Relaxed structures: amorphous Ge37As6Te57

A learned potential made each cell by melting and quenching, and DFT then relaxed it at 0 K.

A cell of the glass, with its volume free (6 As, 37 Ge and 57 Te atoms), relaxed in r2SCAN+rVV10:
100
Lattice="14.5807 0 0 0 14.5807 0 0 0 14.5807" pbc="T T T"
Ge 12.642 1.715 0.072
Te 3.607 5.53 0.09
Te 13.327 4.24 0.349
Ge 1.531 10.213 0.31
Ge 1.201 13.847 0.497
Ge 5.603 11.873 0.631
Te 13.774 11.392 0.818
Te 8.84 13.2 0.811
Te 2.584 1.57 1.054
Ge 4.314 7.754 1.279
Te 10.299 6.933 1.807
Te 9.47 2.494 1.88
Ge 11.247 4.507 1.967
Te 12.814 8.062 2.168
Te 6.613 14.258 2.199
Te 13.155 0.438 2.344
As 2.54 9.136 2.316
Ge 0.222 2.946 2.717
Te 1.547 5.624 2.698
Ge 10.315 11.891 2.677
Ge 2.328 12.7 2.748
As 6.275 4.8 2.965
Te 4.382 10.954 2.957
Te 3.57 0.365 3.386
Te 5.578 7.265 3.522
Te 8.274 10.492 3.867
Ge 14.159 10.373 4.028
Ge 11.284 1.453 4.111
Ge 13.98 6.518 4.13
Te 12.533 4.182 4.219
Te 4.436 3.461 4.372
Te 8.312 4.766 4.663
Ge 7.202 13.159 4.696
Te 9.88 13.709 4.701
Te 0.844 12.6 4.907
Ge 2.995 5.704 5.015
As 0.799 2.062 5.353
Te 12.215 11.232 5.687
Te 11.442 7.65 5.832
Te 0.999 8.432 5.768
Ge 9.685 9.994 6.206
Te 13.111 1.122 6.348
Te 0.865 4.499 6.417
Te 7.475 1.343 6.508
Ge 6.472 3.885 6.484
Te 4.419 10.183 6.712
Te 3.958 14.227 6.671
Te 7.502 7.877 6.969
Ge 2.585 2.092 7.29
Te 10.805 3.372 7.334
Ge 13.28 9.159 7.337
Ge 2.617 8.516 7.906
Te 7.912 12.082 7.928
Ge 11.346 6.24 8.023
Te 0.606 11.975 8.049
Ge 3.229 12.162 8.113
Te 3.863 6.218 8.17
Ge 5.774 0.676 8.382
Ge 6.511 9.922 8.379
Te 11.537 13.767 8.537
Te 8.375 4.234 8.65
Ge 9.032 6.753 8.844
Ge 10.77 1.561 9.334
Ge 14.247 3.745 9.297
Te 13.477 6.638 9.336
Te 1.202 1.151 9.418
Te 4.884 2.965 9.395
Te 11.117 9.961 9.694
Ge 6.259 13.467 10.148
Ge 9.773 12.226 10.171
Te 1.768 8.877 10.449
As 4.082 12.21 10.364
Ge 2.74 6.396 10.535
Ge 5.565 10.237 10.714
Te 8.648 0.906 10.773
Te 7.736 7.725 10.865
Te 0.253 12.036 10.949
Te 12.356 2.625 11.118
Ge 13.138 14.278 11.056
Ge 2.971 2.181 11.249
Te 1.104 4.622 11.478
As 7.575 3.191 11.616
Te 11.086 5.552 11.823
Ge 12.638 10.639 11.766
Te 7.483 11.595 11.926
Te 4.897 0.172 12.233
Te 4.863 6.194 12.204
Ge 4.267 8.933 12.517
Te 11.378 12.816 12.638
Ge 9.364 7.282 12.885
Te 0.127 0.99 13.128
Ge 9.485 3.873 13.082
Te 0.841 8.16 13.44
Te 6.25 2.146 13.671
Te 9.894 9.665 13.823
Te 3.102 12.05 13.805
Ge 12.792 9.219 14.006
As 10.165 1.65 14.092
Te 7.946 5.605 14.452
Te 6.162 9.036 14.523

A cell of the glass, with its volume free (6 As, 37 Ge and 57 Te atoms), relaxed in r2SCAN+rVV10:
100
Lattice="14.6889 0 0 0 14.6889 0 0 0 14.6889" pbc="T T T"
Ge 10.057 0.195 0.009
Te 6.088 13.976 0.09
Ge 0.434 1.289 0.253
Te 12.553 3.402 0.373
Ge 13.066 11.736 0.451
Ge 12.151 5.988 0.646
Ge 1.442 4.665 0.779
Te 1.926 13.653 0.897
Te 12.442 14.287 1.02
As 8.712 1.931 1.263
Te 14.372 7.18 1.474
As 6.025 9.854 1.479
Te 8.466 11.132 1.701
Te 9.98 5.813 2.121
Ge 10.627 3.257 2.195
Te 3.568 5.395 2.392
Te 12.361 10.277 2.423
Ge 6.881 13.236 2.455
Te 2.501 9.279 2.8
Te 4.029 1.15 2.912
Te 0.37 3.178 2.91
As 1.062 13.078 3.295
Te 8.512 0.384 3.405
Te 7.042 4.114 3.448
Te 6.415 8.244 3.458
Ge 2.835 3.258 3.911
As 14.405 6.197 3.948
Ge 2.096 6.963 3.94
Ge 0.061 10.604 3.932
Te 5.062 12.384 4.128
Ge 13.792 14.538 4.087
Te 11.484 2.649 4.588
Ge 2.799 14.18 4.822
Ge 6.327 1.866 4.853
Ge 4.464 9.581 4.889
Ge 11.215 5.325 5.07
Te 10.377 12.928 5.311
Ge 8.708 4.697 5.431
Te 13.689 8.337 5.472
Te 10.118 8.642 5.502
Te 13.118 12.409 5.878
Te 0.754 1.138 5.954
Te 4.301 3.661 6.207
Ge 6.802 13.22 6.2
Te 3.147 7.241 6.358
Te 1.726 11.398 6.496
Te 8.551 2.361 6.669
Ge 9.638 10.896 6.798
Ge 1.124 8.882 6.931
Te 7.363 6.292 7.18
Te 7.058 10.721 7.171
Ge 9.812 7.207 7.676
Te 11.491 5.255 7.753
Te 4.81 14.264 7.818
Te 0.581 4.325 7.896
Ge 14.394 14.043 7.852
Ge 2.7 2.521 8.124
Te 12.2 0.954 8.277
Ge 6.73 3.54 8.32
Te 11.271 10.909 8.807
Te 8.615 13.956 8.898
Ge 6.605 1.086 9.157
Te 0.068 8.106 9.244
Te 3.802 9.996 9.17
Ge 2.658 12.543 9.23
Ge 13.927 2.53 9.432
Ge 1.757 5.964 9.714
Te 4.317 3.875 9.943
Te 9.853 8.494 9.965
Te 0.057 11.607 10.146
Te 8.666 3.812 10.21
Te 1.279 1.098 10.37
Ge 6.069 10.052 10.633
Ge 6.745 12.859 10.593
Ge 10.711 13.514 10.675
Te 5.872 7.183 10.773
Ge 8.429 6.354 10.986
Ge 1.64 9.504 11.019
Te 12.706 3.905 11.245
Te 6.134 0.751 11.745
Te 0.347 5.192 11.948
Te 3.26 13.283 11.932
Te 8.818 11.801 12.089
Te 10.356 1.118 12.288
Ge 0.8 12.725 12.372
Te 14.139 0.322 12.462
Ge 3.358 4.266 12.508
Ge 7.987 2.678 12.641
Te 12.081 10.9 12.871
Te 13.986 8.884 12.998
Te 11.446 7.143 13.131
Te 4.964 10.487 13.062
Te 2.771 6.934 13.441
Ge 5.384 6.946 13.368
Te 8.898 5.763 13.499
Te 5.774 4.412 13.856
As 6.807 8.853 14.022
Te 2.909 2.395 14.379
Ge 8.473 12.956 14.383
As 0.787 11.484 14.5

A cell of the glass, with its volume free (6 As, 37 Ge and 57 Te atoms), relaxed in r2SCAN+rVV10:
100
Lattice="14.7148 0 0 0 14.7148 0 0 0 14.7148" pbc="T T T"
Te 10.236 4.286 0.138
As 11.278 1.787 0.157
Ge 12.327 9.131 0.626
Ge 3.32 0.736 0.799
Te 13.989 13.769 0.919
Te 3.165 12.596 1.113
Te 13.044 6.737 1.3
Te 6.111 9.587 1.258
Ge 2.397 4.48 1.446
Ge 5.701 12.155 1.418
Te 5.906 1.168 1.639
Te 9.804 0.316 1.772
Ge 8.668 9.472 1.754
Te 1.268 9.822 2.429
Te 8.961 7.002 2.526
Te 4.798 5.184 2.577
Ge 14.176 11.861 2.719
Ge 12.176 10.353 2.815
Te 12.872 2.338 2.943
Te 2.198 2.079 3.022
Ge 12.016 14.475 3.238
Te 9.809 11.342 3.254
Te 8.646 3.509 3.424
As 6.55 13.145 3.577
Ge 4.692 1.844 3.821
Te 0.738 5.795 3.788
Ge 2.805 11.85 3.943
Ge 0.422 8.372 4.446
Te 0.625 13.435 4.439
Ge 10.939 2.968 4.556
Ge 3.228 5.666 4.575
Te 7.408 7.382 4.806
Te 12.621 8.891 4.924
Te 4.431 14.088 4.871
Te 6.371 10.908 5.002
Te 11.696 5.369 5.34
Ge 7.619 4.816 5.52
Te 4.002 7.956 5.643
Ge 5.645 3.261 5.711
Te 8.098 0.191 5.764
Te 10.802 0.75 6.027
Te 3.188 3.824 6.464
Ge 2.264 10.849 6.451
Te 13.999 2.171 6.585
As 1.561 8.437 6.621
Te 13.077 12.599 6.837
As 13.621 4.995 7.156
Ge 9.289 5.768 7.182
Te 9.743 9.988 7.207
Ge 6.005 12.491 7.23
Te 6.685 1.803 7.67
Ge 0.677 12.11 7.901
Ge 4.418 6.195 8.128
Te 2.165 14.337 8.084
Te 13.545 7.777 8.276
Te 9.926 3.425 8.402
Te 4.183 10.785 8.364
Ge 7.908 11.329 8.549
Ge 11.323 11.619 8.496
Te 7.075 7.107 8.688
Ge 0.215 1.251 8.823
As 11.076 7.051 8.973
As 12.038 4.759 9.092
Te 9.473 13.385 9.379
Te 4.926 3.783 9.85
Te 2.791 7.588 9.897
Te 1.33 3.294 10.063
Te 13 0.358 10.34
Ge 3.267 12.689 10.316
Te 5.961 13.986 10.333
Te 0.72 11.268 10.388
Ge 6.819 5.375 10.66
Te 11.982 10.513 10.749
Ge 5.076 8.777 10.764
Te 7.844 10.19 11.1
Te 8.52 3.34 11.336
Ge 13.053 3.952 11.338
Te 10.157 7.145 11.515
Te 14.043 6.467 11.601
Ge 9.902 11.888 11.657
Ge 14.345 13.341 11.753
Ge 5.255 1.887 12.022
Ge 3.189 5.82 12.107
Ge 6.143 12.046 12.067
Ge 10.762 4.703 12.322
Ge 1.416 2.375 12.543
Te 3.972 10.642 12.501
Te 1.888 14.5 12.579
Te 10.38 0.539 12.675
Te 5.753 6.755 12.693
Ge 12.809 12.443 13.572
Te 7.111 3.027 13.684
Te 3.566 3.243 13.752
Te 14.127 10.125 13.779
Ge 14.657 6.005 14.035
Ge 10.19 12.932 14.06
Te 9.954 9.218 14.209
Te 7.035 13.338 14.157
Te 14.367 3.326 14.285
Te 2.273 7.12 14.388

A cell of the glass, with its volume free (6 As, 37 Ge and 57 Te atoms), relaxed in r2SCAN+rVV10:
100
Lattice="14.6706 0 0 0 14.6706 0 0 0 14.6706" pbc="T T T"
Ge 7.242 4.247 0.184
Te 4.733 11.659 0.262
Te 7.199 14.543 0.349
Te 9.808 7.053 0.442
Ge 11.941 8.867 0.465
As 13.642 0.76 0.584
Te 2.103 0.26 1.028
Te 6.165 7.875 1.045
Te 1.215 9.857 1.058
Ge 12.64 13.357 1.426
Ge 9.399 0.68 1.508
Te 2.748 4.429 1.887
Te 12.392 4.496 1.983
Te 9.786 10.935 1.953
As 3.272 10.909 2.277
Te 8.585 3.098 2.37
Ge 13.301 2.139 2.629
Ge 8.356 8.628 2.575
Te 6.362 12.879 2.605
Te 14.57 12.124 2.833
Te 13.115 8.085 2.884
Ge 6.133 1.813 2.982
Ge 2.795 1.953 3.031
Ge 5.346 5.16 2.967
Ge 4.786 9.041 2.955
As 10.673 13.795 2.998
Ge 14.285 5.102 4.039
Ge 10.9 6.505 3.954
As 0.547 2.621 4.069
Te 7.901 6.119 4.066
Ge 12.989 10.395 4.133
Te 11.6 1.193 4.363
Te 7.601 0.034 4.484
Te 4.049 7.016 4.507
Te 6.596 10.156 4.482
Ge 10.562 10.718 4.451
Te 3.467 14.193 4.889
Te 5.385 3.386 5.135
As 1.446 8.885 5.568
Te 10.076 8.495 5.732
Ge 7.982 3.973 5.847
Ge 6.504 7.689 5.823
Te 12.148 4.858 5.859
Te 14.282 13.558 5.971
Ge 14.491 1.594 6.259
Te 9.976 12.465 6.264
Te 14.042 10.169 6.519
Ge 6.075 0.635 6.727
Te 1.027 6.515 6.792
Ge 3.531 12.371 6.941
Te 2.504 1.207 7.037
Ge 13.073 7.138 7.133
Te 3.271 9.749 7.267
Te 8.547 1.587 7.713
Te 5.94 12.794 7.838
Te 7.145 5.621 7.947
Ge 10.334 10.71 8.318
Te 3.584 4.406 8.478
Ge 14.275 13.709 8.544
Ge 2.101 13.633 8.572
Te 7.807 9.573 8.661
Te 12.943 1.234 8.944
Te 5.19 2.275 9.43
As 7.668 3.329 9.431
Ge 12.98 5.929 9.402
Ge 9.082 7.2 9.372
Te 9.301 13.093 9.53
Te 10.903 4.253 9.559
Te 13.298 11.762 9.955
Te 0.214 4.244 10.16
Te 0.598 8.407 10.244
Te 4.006 6.246 10.417
Ge 7.328 11.457 10.616
Te 4.337 10.641 10.779
Ge 3.187 13.39 10.936
Te 1.9 1.239 11.383
Ge 12.719 0.8 11.503
Ge 12.979 7.392 11.48
Te 11.143 9.266 11.47
Te 7.569 6.739 11.603
Ge 1.587 6.19 11.751
Te 10.237 14.494 11.848
Ge 2.124 9.848 11.921
Te 5.505 14.069 12.034
Ge 5.374 2.044 12.183
Ge 13.431 3.229 12.203
Ge 13.683 13.164 12.172
Te 11.163 4.662 12.27
Te 7.91 2.487 12.894
Ge 9.158 8.295 12.898
Te 1.561 12.35 12.863
Te 8.175 10.725 13.221
Ge 5.517 9.484 13.41
Ge 2.13 2.06 13.81
Te 13.811 7.232 13.922
Te 2.869 8.266 13.904
Te 12.245 11.818 13.991
Te 4.256 3.619 14.104
Te 0.271 3.818 14.309
Te 11.154 1.509 14.418

A cell of the glass, with its volume free (6 As, 37 Ge and 57 Te atoms), relaxed in r2SCAN+rVV10:
100
Lattice="14.7597 0 0 0 14.7597 0 0 0 14.7597" pbc="T T T"
Te 0.991 14.455 0.044
Ge 0.033 2.081 0.433
Te 12.174 5.922 0.356
Te 4.507 8.13 0.445
Te 8.031 6.236 0.475
Ge 4.976 12.497 0.592
Te 1.157 10.638 0.733
Te 1.81 5.603 0.876
Ge 3.701 10.449 1.44
Ge 2.959 13.914 1.752
Ge 10.226 7.129 1.897
Te 7.949 2.312 2.035
Ge 14.207 5.648 2.043
Te 3.829 1.647 2.083
Ge 7.763 4.838 2.649
Te 12.676 13.198 2.564
Ge 10.496 11.339 2.701
Te 14.146 3.058 2.805
Ge 0.087 11.629 2.923
Te 6.252 13.192 2.856
Ge 2.068 3.721 3.422
Te 11.856 9.093 3.373
Te 5.266 5.385 3.794
As 14.41 7.154 3.895
Te 7.667 9.058 3.903
Te 9.786 5.598 4.045
Te 3.698 9.847 4.036
Te 10.539 1.117 4.193
Te 1.764 13.264 4.174
Ge 5.975 11.125 4.355
Ge 14.667 0.487 4.486
Te 1.766 6.144 5.043
Te 13.886 10.304 5.015
Ge 8.555 14.213 5.312
Ge 5.621 7.731 5.449
Te 10.287 11.981 5.358
Te 1.867 2.007 5.701
Te 13.115 4.538 5.761
Te 6.529 1.858 6.061
Ge 9.064 9.736 6.097
Ge 5.715 4.342 6.284
Ge 11.54 0.819 6.541
As 6.579 12.268 6.486
Te 13.549 13.829 6.61
Ge 0.791 4.335 6.9
Te 10.829 7.973 6.981
Te 7.296 6.199 7.103
Te 4.21 13.021 7.119
Ge 12.337 2.872 7.601
Te 9.922 3.936 7.64
Ge 4.377 0.968 7.694
Ge 13.48 9.828 7.834
Te 3.603 8.612 7.878
Te 7.255 10.127 7.941
Te 9.48 14.56 7.948
Ge 0.924 0.249 8.04
Te 3.814 4.296 8.151
Te 1.101 11.189 8.435
Te 14.29 7.254 8.507
Ge 7.932 2.03 8.636
Ge 13.945 1.767 9.148
As 9.42 7.728 9.192
Ge 4.895 6.68 9.261
Te 11.8 10.956 9.677
Ge 9.832 5.369 9.837
Ge 1.736 8.722 9.826
Te 5.696 0.79 10.072
Te 0.554 13.258 10.324
Ge 11.16 8.66 10.645
Te 12.814 14.546 10.575
Ge 4.683 3.249 10.68
Te 8.151 12.504 10.662
Te 2.477 1.672 10.84
Te 0.28 3.457 10.768
Ge 13.097 7.177 10.806
Te 11.987 4.832 11.23
Te 6.381 8.681 11.247
Te 7.647 4.866 11.253
Te 9.737 1.515 11.414
Te 3.019 6.358 11.37
Te 4.257 12.43 11.516
Ge 6.449 11.147 12.109
Te 2.488 10.425 12.264
Ge 10.889 11.573 12.465
Ge 4.164 8.357 12.625
Ge 8.5 14.279 12.589
Te 14.626 7.893 12.733
As 9.103 3.599 13.038
Te 10.385 8.901 13.155
Te 13.386 11.849 13.411
Te 6.327 0.277 13.801
As 1.434 3.688 13.918
Te 5.075 4.237 14.078
Te 12.437 1.631 14.178
As 3.401 2.162 14.248
Ge 7.174 2.679 14.346
Ge 12.786 8.646 14.593
Te 7.164 11.007 14.57
Te 9.738 13.082 14.653
Ge 12.309 13.818 14.717

A cell of the glass, with its volume free (6 As, 37 Ge and 57 Te atoms), relaxed in r2SCAN+rVV10:
100
Lattice="14.8161 0 0 0 14.8161 0 0 0 14.8161" pbc="T T T"
Te 1.102 5.427 0.19
Ge 2.789 7.494 0.491
Te 0.144 10.2 0.496
Ge 10.559 3.486 0.778
Ge 6.025 10.939 0.974
Te 6.376 13.627 1.083
Te 11.559 14 1.339
Te 4.867 5.952 1.478
Te 9.8 5.895 1.669
Te 8.738 1.897 1.778
Te 7.936 9.477 1.956
Te 12.811 3.141 2.127
Te 0.05 14.195 2.213
Te 3.735 10.747 2.281
Te 5.067 2.243 2.516
Ge 14.276 11.677 2.605
Ge 0.26 5.675 2.699
Te 13.287 7.741 2.668
Ge 6.349 7.554 2.872
As 10.027 0.209 3.276
Te 11.724 11.72 3.362
Ge 5.46 14.627 3.423
Ge 8.123 6.035 3.748
Ge 11.594 5.973 3.886
Ge 4.455 8.821 3.938
Ge 11.607 1.925 4.136
Te 2.26 7.168 4.106
Te 3.226 13.561 4.153
Te 7.806 12.078 4.421
As 7.78 3.678 4.454
Te 0.965 10.84 4.525
Ge 4.154 2.843 4.841
Ge 0.089 3.668 5.018
Te 9.738 7.491 5.145
Ge 14.318 8.509 5.248
As 7.116 14.536 5.322
Ge 3.422 5.166 5.418
Te 2.331 1.109 5.52
Te 13.527 1.264 5.746
Te 10.079 3.419 5.657
Ge 13.363 12.672 5.843
Te 12.102 10.141 5.919
Te 13.192 5.462 6.185
Te 5.509 6.418 6.395
Te 4.005 9.668 6.366
As 8.198 10.569 6.535
Te 11.002 13.979 6.723
As 7.216 4.437 6.751
Te 5.594 2.406 6.964
Te 1.762 4.205 7.165
Ge 5.803 13.562 7.214
Ge 5.936 11.105 7.351
Ge 9.289 12.361 7.861
Te 0.787 8.667 8.136
Ge 14.044 6.596 8.447
Te 3.536 14.121 8.413
Te 14.486 12.733 8.456
Ge 13.374 10.252 8.59
Te 11.535 7.349 8.871
Te 7.7 14.131 8.941
Te 7.85 7.81 9.348
Ge 12.163 13.969 9.325
Te 12.093 3.014 9.404
Te 4.278 4.945 9.611
Te 5.112 10.329 9.709
Te 10.735 11.524 9.872
Te 8.268 3.88 10.084
Te 1.365 1.729 10.269
Ge 4.229 12.649 10.479
Ge 6.549 5.877 10.611
Te 5.419 1.259 10.823
Ge 14.136 3.195 10.943
Te 0.069 5.755 10.876
Ge 10.763 4.818 11.045
Ge 11.649 8.357 11.304
Te 13.948 9.678 11.429
Ge 9.135 8.792 11.459
Te 1.894 12.354 11.576
Ge 2.667 5.072 11.727
Te 8.254 11.269 11.764
Ge 7.387 2.493 12.137
As 5.818 13.762 12.057
Ge 3.165 2.49 12.154
Te 9.368 0.893 12.663
Te 3.71 7.373 12.651
Ge 6.286 6.434 13.036
Ge 10.831 3.12 13.056
Te 13.496 13.672 13.12
Te 5.76 10.496 13.221
Te 13.395 2.514 13.36
Te 11.901 6.912 13.466
Te 8.911 7.118 13.481
Ge 13.226 11.099 13.542
Ge 4.184 13.632 13.962
Te 6.358 3.965 14.061
Ge 2.595 11.527 14.06
Te 2.58 0.932 14.429
Te 9.696 12.636 14.42
Te 10.984 10.185 14.493
Ge 0.946 13.57 14.625
